Relaxed point defects in HfZrSeS5 (Pm)

Each is one defect in a periodic cell, named by the atoms that it adds and removes. Nearby atoms may have rearranged, and its site needn't be the most stable one. Unless it was free, the lattice is the bulk crystal's, which may come from another functional.

S in place of one Zr atom (Hf6S31Se6Zr5, charge -1, atomic moments summing to 0.7 μB), loosely relaxed in r2SCAN+rVV10:
48
Lattice="3.9629 0 9.0917 10.2614 0 -0.1079 0 10.9079 0" pbc="T T T"
Hf 10.296 0.024 0.062
Hf 10.298 3.595 0.062
Hf 5.18 7.262 0.121
Hf 10.287 7.262 0.094
Hf 5.165 3.636 0.162
Hf 5.163 10.887 0.162
S 9.257 5.438 1.646
S 1.109 1.806 1.742
S 6.227 1.801 1.673
S 9.289 1.815 1.666
S 1.076 5.441 1.727
S 6.235 5.45 1.681
S 4.153 5.473 1.703
S 1.084 9.074 1.713
S 4.157 9.057 1.711
S 6.239 9.063 1.675
S 9.266 9.1 1.652
S 4.148 1.813 1.755
S 2.519 4.025 4.708
Se 5.434 7.263 4.732
Se 10.628 7.269 4.668
S 2.506 10.497 4.698
Se 5.346 0.005 4.809
Se 10.686 3.455 4.839
Se 5.352 3.615 4.803
Se 10.676 0.16 4.854
S 7.606 3.638 4.943
S 7.6 10.885 4.944
S 7.667 7.26 4.997
S 2.569 7.261 5.119
Zr 11.726 5.419 6.449
Zr 6.484 1.81 6.519
S 11.286 1.813 6.462
Zr 6.549 5.438 6.494
Zr 6.548 9.085 6.493
Zr 11.726 9.109 6.454
S 9.126 5.436 7.394
S 9.125 9.086 7.397
S 4.048 1.81 7.489
S 8.926 1.805 7.501
S 4.004 5.444 7.47
S 4.001 9.082 7.469
S 11.668 0.028 8.28
S 11.667 3.593 8.28
S 11.689 7.26 8.314
S 6.559 3.665 8.389
S 6.558 7.263 8.366
S 6.557 10.861 8.387

S in place of one Zr atom (Hf6S31Se6Zr5, charge -3, atomic moments summing to 0.7 μB), loosely relaxed in r2SCAN+rVV10:
48
Lattice="3.9629 0 9.0917 10.2614 0 -0.1079 0 10.9079 0" pbc="T T T"
Hf 5.199 0.034 0.144
Hf 10.209 0.041 0.101
Hf 10.238 3.645 0.122
Hf 5.193 7.292 0.12
Hf 10.223 7.31 0.07
Hf 5.173 3.634 0.187
S 4.117 9.033 1.626
S 6.217 1.833 1.734
S 9.244 1.847 1.705
S 1.052 5.512 1.722
S 6.233 5.495 1.696
S 9.24 5.521 1.683
S 1.039 9.071 1.705
S 6.192 9.08 1.727
S 9.23 9.102 1.68
S 1.059 1.822 1.783
S 4.139 1.81 1.799
S 4.155 5.498 1.752
S 2.835 9.99 4.326
Se 10.511 3.724 4.659
Se 10.57 7.326 4.712
Se 10.349 0.396 4.809
Se 5.36 3.605 4.847
S 2.396 3.893 4.848
Se 5.372 7.277 4.8
Se 5.424 10.884 4.809
S 7.591 3.661 5.03
S 7.619 7.285 5.017
S 7.67 0.105 5.136
S 2.476 7.131 5.202
S 12.473 0.696 5.298
Zr 11.735 9.332 6.346
Zr 6.503 5.464 6.545
Zr 6.545 9.132 6.526
Zr 11.608 5.341 6.57
Zr 6.53 1.84 6.658
S 9.066 5.448 7.44
S 9.113 9.116 7.41
S 9.02 1.868 7.528
S 3.961 5.451 7.496
S 3.98 9.147 7.464
S 4.048 1.859 7.557
S 11.657 7.352 8.26
S 11.664 3.645 8.383
S 6.523 7.293 8.381
S 6.532 10.878 8.45
S 11.654 10.898 8.398
S 6.527 3.718 8.465
